Relaxed structures from a DFT study of an N vacancy near the interface of Si3N4 on the polar faces of Al0.25Ga0.75N

They can include metastable forms and reference structures, such as a clean host or a free molecule. Learned potentials proposed many of the starting structures, and made any amorphous part.

A reaction's end (Al20Ga55H22N145Si50, charge +2), relaxed in r2SCAN:
292
Lattice="11.4786 0 0 -0.4415 11.4701 0 -0.3003 -0.2072 23.7841" pbc="T T T"
N 10.13 1.2 0.397
N 0.084 6.606 0.53
N 6.697 2.084 0.625
N 0.792 3.44 0.68
N 9.185 4.436 0.653
N 1.681 0.438 0.77
N 6.179 5.115 0.805
N 2.139 8.883 0.818
N 10.581 9.708 0.784
N 4.306 11.029 0.797
N 4.064 2.695 0.891
N 3.161 5.805 0.888
N 8.348 7.439 0.904
N 5.267 8.069 0.907
N 7.445 10.498 0.981
Ga 8.695 2.536 1.129
Al 0.409 1.658 1.272
Ga 2.669 4.053 1.276
Ga 11.019 4.831 1.346
Ga 10.193 7.875 1.321
Al 9.243 10.971 1.293
Ga 3.379 0.92 1.415
Ga 1.83 7.023 1.362
Al 0.87 10.207 1.353
Ga 6.481 0.288 1.451
Ga 7.915 5.656 1.477
Al 4.798 6.312 1.451
Ga 7.003 8.677 1.529
Ga 3.897 9.299 1.528
Ga 5.725 3.427 1.701
N 8.739 2.508 3.134
N 0.363 1.738 3.188
N 9.23 10.937 3.199
N 2.601 4.042 3.288
N 10.989 4.82 3.253
N 1.757 7.105 3.343
N 10.135 7.849 3.27
N 0.882 10.097 3.264
N 6.526 0.246 3.358
N 3.484 0.957 3.359
N 7.855 5.576 3.381
N 4.845 6.339 3.367
N 6.961 8.634 3.433
N 3.905 9.324 3.432
N 5.705 3.365 3.535
Ga 1.685 0.446 3.921
Ga 10.097 1.248 3.883
Ga 0.84 3.505 3.908
Ga 9.219 4.282 3.913
Al 3.056 5.81 3.896
Ga 10.57 9.66 3.907
Ga 7.023 2.009 4.005
Ga 3.877 2.755 3.998
Ga -0.013 6.594 3.964
Ga 8.364 7.377 3.982
Al 5.23 8.09 4.022
Al 2.139 8.856 3.983
Ga 7.464 10.447 3.967
Ga 4.333 11.152 4.039
Al 6.125 5.129 4.053
N 10.099 1.238 5.838
N 3.008 5.833 5.822
N 1.697 0.462 5.875
N 7.002 1.957 5.931
N 3.897 2.752 5.926
N 0.791 3.538 5.867
N 9.263 4.29 5.86
N 6.124 5.07 5.906
N -0.023 6.552 5.91
N 8.351 7.373 5.906
N 5.2 8.136 5.891
N 2.164 8.852 5.879
N 10.547 9.659 5.853
N 7.424 10.464 5.906
N 4.374 11.136 5.976
Al 6.551 0.209 6.549
Ga 0.387 1.742 6.538
Ga 8.781 2.501 6.521
Ga 5.672 3.271 6.544
Ga 2.571 4.052 6.524
Al 10.996 4.793 6.495
Ga 7.903 5.567 6.506
Ga 4.77 6.332 6.535
Al 1.728 7.088 6.476
Ga 10.132 7.879 6.521
Ga 6.985 8.648 6.51
Al 3.895 9.367 6.521
Ga 0.837 10.146 6.547
Ga 9.22 10.924 6.523
Ga 3.455 0.967 6.57
N 6.538 0.211 8.44
N 10.999 4.783 8.391
N 7.842 5.552 8.432
N 1.732 7.09 8.365
N 6.95 8.625 8.445
N 3.924 9.329 8.406
N 3.425 1.001 8.523
N 0.42 1.698 8.508
N 8.766 2.499 8.452
N 5.634 3.281 8.493
N 2.613 4.003 8.478
N 4.826 6.316 8.482
N 10.116 7.91 8.458
N 0.852 10.192 8.513
N 9.217 10.916 8.473
Ga 9.212 4.308 9.029
Al 6.114 5.033 9.048
Ga -0.033 6.596 9.015
Ga 8.325 7.361 9.013
Al 5.224 8.091 9.033
Ga 10.095 1.231 9.11
Ga 6.984 1.994 9.097
Al 3.901 2.756 9.107
Ga 0.843 3.512 9.128
Ga 3.02 5.81 9.095
Ga 2.156 8.852 9.106
Ga 7.434 10.406 9.085
Ga 4.309 11.13 9.07
Al 1.721 0.454 9.166
Ga 10.563 9.692 9.181
N 9.197 4.304 10.948
N 6.13 4.996 10.94
N -0.018 6.635 10.938
N 8.344 7.379 10.919
N 5.208 8.08 10.917
N 3.904 2.76 11.008
N 2.962 5.83 11.042
N 7.43 10.405 11.043
N 4.26 11.044 11.008
N 1.694 0.454 11.097
N 10.072 1.289 11.053
N 7.038 1.971 11.066
N 0.817 3.486 11.128
N 2.178 8.8 11.072
N 10.559 9.752 11.199
Ga 10.967 4.86 11.52
Ga 6.463 0.157 11.594
Al 8.785 2.571 11.576
Ga 5.673 3.227 11.635
Ga 7.863 5.615 11.571
Ga 4.782 6.262 11.555
Ga 10.099 7.897 11.593
Ga 6.98 8.591 11.561
Al 3.925 9.259 11.606
Ga 3.485 0.967 11.709
Al 0.353 1.701 11.657
Al 1.667 7.065 11.668
Ga 2.6 4.048 11.789
Ga 9.128 11.018 11.751
Ga 0.943 10.112 11.856
H 0.237 1.491 13.238
H 3.794 1.142 13.308
N 6.066 -0.031 13.425
N 8.923 2.937 13.384
N 10.787 5.191 13.447
N 6.966 8.272 13.449
N 8.066 5.763 13.487
N 4.991 6.089 13.459
N 1.389 7.148 13.541
N 9.986 7.812 13.488
N 4.05 8.678 13.556
N 5.559 3.13 13.732
N 2.946 4.233 13.675
N 8.992 -0.008 13.802
N 1.581 9.838 13.81
H -0.021 4.528 13.863
Si 9.135 4.558 13.924
H 4.262 9.615 13.94
H 6.532 3.365 13.965
Si 8.386 7.405 13.989
Si 5.477 7.6 14.036
Si -0.22 6.833 14.099
Si 4.546 4.635 14.216
H 0.424 2.643 14.279
Si 2.378 8.338 14.306
H 9.295 10.967 14.344
Si 5.543 1.313 14.425
Si 6.931 11.171 14.487
Si 8.797 1.714 14.56
N 0.535 3.367 15.003
N 7.215 1.37 15.143
Si 2.16 3.86 15.131
Si 0.901 10.61 15.099
N 1.52 0.806 15.434
N 10.666 10.646 15.504
N 9.185 4.319 15.597
N 8.452 7.841 15.702
N 4.623 0.432 15.801
N 10.058 1.829 15.766
N 3.338 2.701 15.768
N 5.675 7.629 15.752
N 6.574 10.162 15.798
N -0.385 6.78 15.856
Si 10.595 3.449 16.012
N 4.692 4.806 15.961
N 2.796 8.035 16.006
Si -0.13 0.806 16.104
Si 3.007 1.143 16.23
H 9.033 5.122 16.19
N 1.943 5.224 16.255
Si 7.02 8.566 16.279
Si 9.801 7.575 16.717
Si 4.359 7.899 16.745
N 1.278 10.016 16.747
Si 5.241 10.832 16.773
H 6.369 2.013 16.928
Si 4.521 3.326 16.855
Si 0.495 5.743 16.986
Si 3.426 5.36 17.066
Si -0.372 10.195 17.117
Si 2.506 9.155 17.43
N 4.239 9.543 17.406
N 11.064 4.203 17.456
N 5.666 2.339 17.604
H 6.791 6.067 17.705
N -0.154 0.315 17.843
N 10.297 8.909 17.753
N 2.579 1.269 17.932
N 9.4 6.445 17.935
N 6.804 0.09 18.047
N 4.035 6.674 17.956
N 7.064 8.736 18
H 1.726 0.735 18.115
N 3.485 3.975 18.097
H 8.762 2.16 18.317
N 0.615 6.745 18.431
Si 7.929 6.011 18.635
Si 7.34 10.328 18.709
N 9.591 2.208 18.909
Si 2.682 2.707 18.865
Si 10.034 3.893 18.869
Si 5.902 1.256 19.008
Si 10.285 0.679 19.207
N 8.337 4.436 19.162
Si 10.573 6.517 19.204
N 2.134 8.839 19.199
N 8.945 10.647 19.299
Si 10.106 9.303 19.43
Si 6.489 8.102 19.559
Si 4.26 6.25 19.665
N 4.88 -0.057 19.844
Si 1.612 7.254 19.778
N 1.289 3.019 19.882
N 10.914 4.975 19.91
N 3.765 2.345 20.134
N 5.409 4.896 20.053
N 2.552 5.839 20.134
N 7.524 6.875 20.105
N 4.881 7.891 20.122
N 6.419 2.458 20.24
N 9.945 7.799 20.163
N 6.601 9.743 20.157
Si 7.12 4.056 20.274
N 0.01 9.98 20.318
Si 1.112 4.673 20.449
Si 1.731 9.998 20.463
Si 4.764 9.685 20.639
Si 4.935 3.368 20.678
Si 3.825 0.818 20.83
N 10.835 0.92 20.929
H -0.389 10.762 20.854
N 2.086 0.433 21.025
Si 0.851 1.788 21.055
Si 8.735 7.394 21.307
N 0.735 7.361 21.415
H 0.119 8.17 21.36
N 3.119 9.859 21.564
H 7.453 0.878 21.708
Si 7.24 10.042 21.757
N 8.246 0.272 21.944
H 2.018 0.178 22.029
N 7.4 4.419 21.992
N 0.767 4.76 22.158
N 9.597 6.064 22.21
N 8.258 8.767 22.164
Si 9.662 1.253 22.303
N 9.938 3.038 22.308
N 5.53 9.961 22.271
N 4.402 0.87 22.427
N 4.865 3.571 22.38
H 5.481 6.209 22.417
Si -0.117 6.218 22.507
Si 0.206 3.255 22.741
Si 8.961 4.466 22.661
Si 5.906 4.858 22.82
Si 4.118 10.684 22.853
Si 4.865 2.181 23.353
H 10.202 9.464 23.545
H 1.943 8.637 23.583
H 7.99 7.38 23.675
H 4.985 7.928 23.671
H 6.943 10.222 23.779

A reaction's end (Al20Ga55H22N145Si50, charge +2), relaxed in r2SCAN:
292
Lattice="11.4786 0 0 -0.4415 11.4701 0 -0.3003 -0.2072 23.7841" pbc="T T T"
N 10.124 1.2 0.402
N 0.074 6.605 0.531
N 6.667 2.071 0.609
N 9.173 4.426 0.649
N 0.767 3.455 0.723
N 1.645 0.451 0.828
N 6.166 5.11 0.802
N 2.121 8.89 0.82
N 10.566 9.708 0.785
N 4.281 11.037 0.786
N 4.037 2.699 0.886
N 3.147 5.81 0.887
N 8.335 7.435 0.901
N 5.253 8.072 0.901
N 7.429 10.497 0.977
Ga 8.662 2.527 1.13
Al 0.383 1.66 1.315
Ga 2.669 4.063 1.303
Ga 10.177 7.881 1.322
Al 9.226 10.967 1.294
Ga 6.454 0.282 1.442
Ga 3.357 0.919 1.414
Ga 10.983 4.86 1.381
Al 4.787 6.315 1.446
Ga 1.82 7.032 1.367
Al 0.852 10.213 1.364
Ga 7.896 5.654 1.474
Ga 6.989 8.677 1.526
Ga 3.883 9.307 1.521
Ga 5.707 3.415 1.687
N 8.721 2.508 3.132
N 0.341 1.75 3.216
N 9.217 10.939 3.199
N 2.589 4.046 3.299
N 10.972 4.828 3.272
N 1.746 7.107 3.346
N 10.122 7.851 3.271
N 0.867 10.095 3.275
N 6.511 0.245 3.353
N 3.474 0.96 3.362
N 7.843 5.576 3.377
N 4.834 6.341 3.363
N 6.95 8.634 3.43
N 3.894 9.326 3.428
N 5.691 3.365 3.525
Ga 1.673 0.448 3.922
Ga 10.077 1.248 3.894
Ga 0.828 3.511 3.925
Ga 9.199 4.281 3.921
Al 3.047 5.816 3.903
Ga 10.557 9.663 3.912
Ga 7.005 2.008 4.003
Ga 3.867 2.755 4.003
Al 6.111 5.128 4.048
Ga -0.024 6.604 3.975
Ga 8.351 7.378 3.982
Al 5.218 8.093 4.019
Al 2.129 8.859 3.987
Ga 7.449 10.448 3.965
Ga 4.321 11.154 4.039
N 10.087 1.24 5.844
N 3 5.837 5.826
N 1.688 0.464 5.877
N 6.992 1.958 5.928
N 3.889 2.755 5.928
N 0.782 3.543 5.877
N 9.253 4.291 5.864
N 6.115 5.071 5.901
N -0.031 6.556 5.916
N 8.342 7.374 5.906
N 5.192 8.137 5.889
N 2.157 8.854 5.881
N 10.537 9.661 5.856
N 7.415 10.466 5.905
N 4.365 11.138 5.976
Al 6.542 0.21 6.55
Ga 0.378 1.744 6.541
Ga 8.77 2.503 6.526
Ga 5.664 3.273 6.545
Ga 2.565 4.055 6.529
Al 10.987 4.797 6.501
Ga 7.893 5.569 6.508
Ga 4.764 6.335 6.536
Al 1.722 7.092 6.481
Ga 10.122 7.882 6.526
Ga 6.977 8.65 6.511
Al 3.888 9.369 6.523
Ga 0.829 10.148 6.549
Ga 9.21 10.925 6.527
Ga 3.447 0.968 6.571
N 6.534 0.213 8.44
N 10.993 4.786 8.395
N 7.838 5.554 8.433
N 1.728 7.093 8.368
N 6.946 8.626 8.445
N 3.92 9.33 8.407
N 3.421 1.002 8.523
N 0.415 1.7 8.508
N 8.761 2.502 8.454
N 5.63 3.284 8.492
N 2.609 4.006 8.48
N 4.823 6.318 8.482
N 10.111 7.912 8.461
N 0.847 10.193 8.513
N 9.212 10.917 8.475
Ga 9.207 4.311 9.033
Ga -0.037 6.599 9.019
Ga 8.32 7.363 9.017
Al 5.221 8.093 9.035
Ga 10.09 1.233 9.111
Ga 6.981 1.996 9.097
Al 3.897 2.757 9.108
Ga 0.839 3.514 9.13
Al 6.11 5.035 9.05
Ga 3.018 5.814 9.096
Ga 2.152 8.855 9.109
Ga 7.43 10.408 9.087
Ga 4.305 11.132 9.073
Al 1.716 0.454 9.166
Ga 10.559 9.694 9.184
N 6.131 4.997 10.941
N -0.017 6.637 10.941
N 8.344 7.379 10.922
N 5.21 8.084 10.919
N 3.904 2.761 11.005
N 9.197 4.306 10.951
N 2.964 5.835 11.04
N 7.432 10.407 11.044
N 4.261 11.045 11.009
N 1.69 0.453 11.092
N 10.071 1.29 11.052
N 7.039 1.974 11.065
N 0.818 3.489 11.128
N 2.178 8.802 11.075
N 10.559 9.751 11.201
Ga 10.969 4.862 11.522
Ga 6.465 0.16 11.592
Al 8.787 2.572 11.578
Ga 5.672 3.226 11.631
Ga 7.862 5.616 11.577
Ga 4.784 6.265 11.556
Ga 10.1 7.897 11.597
Ga 6.982 8.593 11.564
Al 3.926 9.263 11.608
Ga 3.479 0.966 11.713
Al 0.353 1.702 11.656
Al 1.67 7.066 11.671
Ga 2.604 4.051 11.785
Ga 9.131 11.019 11.753
Ga 0.943 10.114 11.859
H 0.234 1.495 13.236
H 3.749 1.128 13.298
N 6.086 -0.014 13.424
N 8.937 2.935 13.387
N 10.793 5.193 13.448
N 8.073 5.763 13.493
N 5.003 6.095 13.455
N 1.395 7.146 13.544
N 9.992 7.812 13.492
N 6.974 8.275 13.453
N 4.055 8.681 13.559
N 5.575 3.13 13.732
N 2.958 4.249 13.665
N 9.013 -0.013 13.802
N 1.582 9.831 13.814
H 6.549 3.375 13.95
H -0.013 4.529 13.862
Si 9.144 4.557 13.928
H 4.263 9.617 13.947
Si 8.393 7.406 13.996
Si 5.483 7.604 14.038
Si -0.212 6.833 14.103
Si 4.559 4.641 14.213
H 0.441 2.643 14.277
Si 2.382 8.337 14.312
H 9.314 10.961 14.346
Si 5.589 1.326 14.438
Si 6.95 11.167 14.486
Si 8.825 1.709 14.561
N 0.551 3.372 14.997
Si 2.174 3.873 15.12
Si 0.909 10.606 15.106
N 7.247 1.369 15.15
N 1.532 0.807 15.41
N 10.678 10.644 15.521
N 9.203 4.316 15.6
N 3.364 2.721 15.741
N 8.462 7.843 15.709
N 4.649 0.446 15.783
N 10.084 1.826 15.768
N 5.677 7.633 15.754
N 6.583 10.16 15.795
N -0.375 6.78 15.86
Si 10.614 3.447 16.009
N 4.712 4.818 15.956
N 2.798 8.038 16.013
Si -0.105 0.805 16.116
Si 3.029 1.16 16.18
H 9.052 5.118 16.196
N 1.955 5.229 16.25
Si 7.026 8.564 16.282
Si 9.812 7.576 16.725
Si 4.362 7.91 16.747
Si 4.544 3.331 16.847
N 1.292 10.03 16.758
Si 5.254 10.84 16.77
H 6.408 2.036 16.937
Si 0.507 5.741 16.988
Si 3.442 5.37 17.055
Si -0.36 10.191 17.134
N 4.244 9.554 17.406
N 11.079 4.19 17.46
Si 2.509 9.158 17.451
N 5.694 2.352 17.605
H 6.8 6.054 17.693
N 10.315 8.902 17.774
N -0.15 0.311 17.857
N 2.631 1.315 17.86
N 9.408 6.43 17.929
N 6.829 0.091 18.038
N 4.04 6.681 17.958
N 7.064 8.728 18.003
N 3.501 3.986 18.083
H 2.004 0.601 18.203
H 8.744 2.153 18.341
N 0.619 6.729 18.44
Si 7.934 6.007 18.628
Si 7.342 10.318 18.713
Si 2.723 2.708 18.842
N 9.583 2.194 18.92
Si 10.039 3.878 18.865
Si 5.922 1.252 19.011
Si 10.271 0.656 19.194
N 8.35 4.435 19.162
Si 10.576 6.494 19.205
N 2.104 8.854 19.208
N 8.947 10.629 19.312
Si 10.111 9.28 19.461
Si 6.482 8.095 19.564
Si 4.265 6.246 19.666
N 4.941 -0.048 19.849
Si 1.613 7.26 19.784
N 1.318 2.995 19.898
N 10.925 4.948 19.916
N 3.796 2.346 20.11
N 5.421 4.891 20.051
N 2.551 5.827 20.135
N 7.514 6.861 20.101
N 4.877 7.888 20.13
N 6.444 2.456 20.243
N 9.932 7.759 20.16
N 6.606 9.731 20.162
Si 7.127 4.056 20.267
Si 1.121 4.655 20.443
N -0.033 9.898 20.427
Si 1.707 10.057 20.473
N 2.131 0.351 20.571
Si 4.762 9.7 20.643
Si 4.953 3.358 20.673
Si 3.793 0.789 20.764
Si 0.955 1.551 20.778
N 10.861 0.921 20.931
H -0.432 10.657 20.983
Si 8.723 7.381 21.303
N 0.734 7.341 21.422
H 0.158 8.184 21.381
N 3.119 9.856 21.556
H 7.497 0.884 21.661
Si 7.233 10.039 21.762
N 8.274 0.27 21.935
N 7.406 4.401 21.994
N 0.782 4.747 22.163
N 9.597 6.05 22.212
N 8.245 8.752 22.166
Si 9.688 1.23 22.318
H 1.075 2.155 22.308
N 9.984 3.027 22.31
N 5.524 10.005 22.275
N 4.29 0.877 22.403
N 4.856 3.57 22.372
H 5.5 6.203 22.41
Si -0.119 6.224 22.505
Si 8.958 4.468 22.663
Si 0.138 3.352 22.835
Si 5.904 4.847 22.817
Si 4.07 10.698 22.831
Si 4.812 2.171 23.328
H 10.197 9.463 23.545
H 1.922 8.651 23.585
H 7.977 7.385 23.672
H 4.969 7.935 23.665
H 6.906 10.219 23.778

A reaction's end (Al20Ga55H22N145Si50, charge +2), relaxed in r2SCAN:
292
Lattice="11.4786 0 0 -0.4415 11.4701 0 -0.3003 -0.2072 23.7841" pbc="T T T"
N 10.139 1.192 0.398
N 0.082 6.596 0.522
N 6.684 2.073 0.604
N 9.185 4.424 0.644
N 0.795 3.429 0.663
N 1.68 0.438 0.802
N 6.177 5.111 0.795
N 2.137 8.882 0.801
N 10.58 9.701 0.77
N 4.289 11.033 0.787
N 4.056 2.695 0.885
N 3.16 5.802 0.883
N 8.342 7.431 0.892
N 5.262 8.067 0.892
N 7.437 10.488 0.968
Ga 8.682 2.531 1.106
Al 0.336 1.709 1.297
Ga 2.66 4.054 1.267
Ga 11.017 4.826 1.326
Ga 1.824 7.011 1.348
Ga 10.184 7.853 1.305
Al 9.23 10.964 1.278
Ga 6.482 0.282 1.429
Al 4.799 6.308 1.438
Al 0.847 10.127 1.385
Ga 3.463 0.935 1.455
Ga 7.914 5.646 1.462
Ga 6.999 8.668 1.519
Ga 3.901 9.296 1.513
Ga 5.731 3.423 1.679
N 8.737 2.5 3.12
N 0.368 1.721 3.181
N 10.989 4.811 3.238
N 9.226 10.93 3.186
N 6.519 0.242 3.342
N 2.598 4.038 3.279
N 1.754 7.106 3.33
N 10.134 7.845 3.258
N 0.879 10.105 3.259
N 3.47 0.952 3.364
N 7.855 5.571 3.369
N 4.844 6.336 3.356
N 6.957 8.628 3.423
N 3.901 9.321 3.419
N 5.702 3.359 3.517
Ga 10.084 1.239 3.879
Ga 0.84 3.508 3.907
Ga 9.216 4.277 3.902
Al 3.055 5.811 3.887
Ga 10.555 9.652 3.906
Ga 1.68 0.444 3.951
Ga 7.02 2.005 3.995
Ga 3.878 2.765 3.998
Al 6.124 5.124 4.041
Ga -0.016 6.587 3.955
Ga 8.36 7.371 3.973
Al 5.228 8.085 4.014
Al 2.142 8.849 3.981
Ga 7.456 10.441 3.958
Ga 4.338 11.142 4.039
N 10.098 1.235 5.828
N 9.262 4.287 5.849
N 3.006 5.832 5.811
N 10.546 9.657 5.845
N 1.695 0.459 5.881
N 7 1.954 5.919
N 3.896 2.75 5.919
N 0.789 3.534 5.859
N 6.122 5.067 5.893
N -0.024 6.549 5.899
N 8.349 7.37 5.896
N 5.197 8.134 5.882
N 2.162 8.852 5.87
N 7.422 10.463 5.895
N 4.372 11.135 5.969
Al 6.551 0.208 6.546
Ga 0.381 1.743 6.542
Ga 8.779 2.501 6.516
Ga 5.673 3.27 6.541
Ga 2.569 4.052 6.522
Al 10.994 4.792 6.49
Ga 7.901 5.564 6.5
Ga 4.769 6.33 6.53
Al 1.727 7.085 6.472
Ga 10.129 7.874 6.517
Ga 6.983 8.646 6.506
Al 3.894 9.365 6.519
Ga 9.216 10.922 6.521
Ga 3.457 0.967 6.574
Ga 0.833 10.138 6.552
N 6.537 0.211 8.433
N 8.765 2.499 8.443
N 10.999 4.783 8.383
N 7.841 5.551 8.423
N 1.731 7.09 8.357
N 6.949 8.625 8.438
N 3.923 9.329 8.4
N 3.425 1 8.518
N 0.417 1.698 8.501
N 5.634 3.282 8.485
N 2.612 4.003 8.47
N 4.826 6.316 8.474
N 10.115 7.91 8.45
N 0.849 10.189 8.507
N 9.216 10.915 8.466
Ga 9.212 4.309 9.027
Al 6.114 5.033 9.047
Ga -0.034 6.596 9.014
Ga 8.324 7.36 9.011
Al 5.223 8.091 9.031
Ga 10.092 1.231 9.109
Ga 6.984 1.995 9.095
Al 3.901 2.756 9.107
Ga 0.843 3.513 9.129
Ga 3.02 5.811 9.093
Ga 2.156 8.851 9.107
Ga 7.433 10.407 9.085
Ga 4.31 11.129 9.073
Al 1.718 0.452 9.164
Ga 10.561 9.691 9.183
N 9.199 4.307 10.942
N 6.131 4.997 10.936
N -0.016 6.636 10.933
N 8.344 7.38 10.914
N 5.209 8.083 10.912
N 10.071 1.29 11.047
N 3.904 2.761 11
N 2.964 5.834 11.035
N 7.43 10.409 11.04
N 4.262 11.045 11.005
N 1.687 0.452 11.082
N 7.04 1.976 11.059
N 0.819 3.488 11.123
N 2.178 8.801 11.068
N 10.557 9.752 11.194
Ga 10.969 4.862 11.522
Ga 6.463 0.164 11.595
Al 8.787 2.575 11.576
Ga 5.671 3.226 11.633
Ga 7.863 5.617 11.573
Ga 4.784 6.265 11.556
Ga 10.1 7.897 11.593
Ga 6.981 8.593 11.56
Al 3.926 9.262 11.606
Ga 3.474 0.966 11.713
Al 0.354 1.701 11.654
Al 1.669 7.067 11.669
Ga 2.605 4.05 11.787
Ga 9.129 11.021 11.756
Ga 0.943 10.114 11.859
H 0.235 1.491 13.232
H 3.711 1.123 13.29
N 6.082 0.003 13.427
N 8.933 2.942 13.381
N 10.791 5.198 13.443
N 6.97 8.279 13.445
N 8.07 5.768 13.486
N 5.002 6.098 13.454
N 1.391 7.153 13.539
N 9.987 7.816 13.486
N 4.051 8.687 13.552
N 5.571 3.134 13.732
N 2.955 4.253 13.665
N 9.01 -0.005 13.799
N 1.577 9.839 13.804
H 6.545 3.38 13.95
H -0.018 4.533 13.863
Si 9.142 4.564 13.926
H 4.259 9.622 13.942
Si 8.389 7.412 13.992
Si 5.479 7.61 14.036
Si -0.216 6.839 14.101
Si 4.555 4.646 14.218
H 0.44 2.65 14.28
Si 2.376 8.345 14.31
H 9.311 10.97 14.347
Si 5.594 1.338 14.454
Si 6.948 11.177 14.487
Si 8.825 1.72 14.561
N 0.547 3.384 14.993
Si 2.17 3.881 15.123
Si 0.904 10.615 15.097
N 7.25 1.379 15.155
N 1.528 0.815 15.407
N 10.672 10.652 15.505
N 9.199 4.323 15.596
N 3.356 2.726 15.745
N 5.672 7.646 15.75
N 8.454 7.85 15.702
N 4.645 0.458 15.787
N 10.084 1.838 15.762
N 6.58 10.172 15.796
N -0.381 6.792 15.855
Si 10.613 3.459 16.012
N 4.705 4.822 15.958
N 2.793 8.05 16.007
Si -0.11 0.811 16.113
Si 3.018 1.167 16.193
H 9.043 5.123 16.194
N 1.952 5.243 16.245
Si 7.021 8.574 16.282
Si 9.804 7.585 16.721
Si 4.354 7.921 16.743
N 1.283 10.03 16.742
Si 5.247 10.851 16.773
Si 4.53 3.34 16.856
H 6.399 2.048 16.955
Si 0.506 5.758 16.988
Si 3.434 5.378 17.061
Si -0.369 10.197 17.121
N 4.237 9.564 17.403
N 11.078 4.211 17.455
Si 2.501 9.175 17.454
N 5.677 2.36 17.614
H 6.795 6.066 17.697
N -0.151 0.314 17.843
N 10.301 8.914 17.763
N 2.609 1.313 17.874
N 9.402 6.443 17.926
N 6.806 0.101 18.046
N 4.039 6.693 17.953
N 7.059 8.742 18
N 3.487 3.993 18.087
H 1.909 0.65 18.184
H 8.752 2.165 18.349
N 0.62 6.756 18.434
Si 7.931 6.015 18.63
Si 7.338 10.335 18.71
N 9.601 2.21 18.911
Si 2.689 2.717 18.852
Si 10.047 3.893 18.869
Si 5.894 1.26 19.021
Si 10.293 0.674 19.199
N 8.347 4.443 19.162
Si 10.575 6.516 19.198
N 2.098 8.892 19.214
N 8.941 10.649 19.299
Si 10.102 9.299 19.452
Si 6.48 8.108 19.559
Si 4.256 6.263 19.664
Si 1.611 7.292 19.788
N 4.909 -0.044 19.863
N 1.306 3.026 19.883
N 10.922 4.978 19.909
N 3.793 2.351 20.102
N 5.414 4.906 20.054
N 2.553 5.864 20.133
N 7.512 6.875 20.101
N 4.874 7.902 20.125
N 6.434 2.464 20.248
N 9.929 7.779 20.155
N 6.599 9.746 20.158
Si 7.124 4.062 20.266
Si 1.126 4.673 20.435
N -0.046 9.931 20.41
Si 1.685 10.113 20.481
Si 4.749 9.705 20.636
N 2.089 0.403 20.703
Si 4.943 3.371 20.665
Si 3.761 0.805 20.782
N 10.847 0.915 20.92
H -0.446 10.731 20.915
Si 0.933 1.686 20.994
Si 8.726 7.389 21.3
N 0.728 7.357 21.426
H 0.141 8.191 21.388
N 3.108 9.862 21.568
H 7.464 0.885 21.692
Si 7.234 10.047 21.752
N 8.254 0.278 21.942
N 7.402 4.415 21.991
N 0.775 4.745 22.15
N 9.593 6.056 22.212
N 8.247 8.763 22.168
Si 9.676 1.257 22.256
N 9.951 3.03 22.298
N 5.526 9.998 22.277
N 4.3 0.881 22.418
N 4.853 3.58 22.372
H 5.487 6.215 22.417
Si -0.118 6.204 22.485
Si 8.968 4.457 22.646
Si 0.234 3.219 22.698
Si 5.907 4.858 22.803
Si 4.082 10.698 22.82
Si 4.835 2.179 23.318
H 10.193 9.444 23.531
H 1.472 0.232 23.566
H 1.936 8.633 23.565
H 7.984 7.381 23.662
H 4.982 7.932 23.656
H 6.916 10.2 23.77
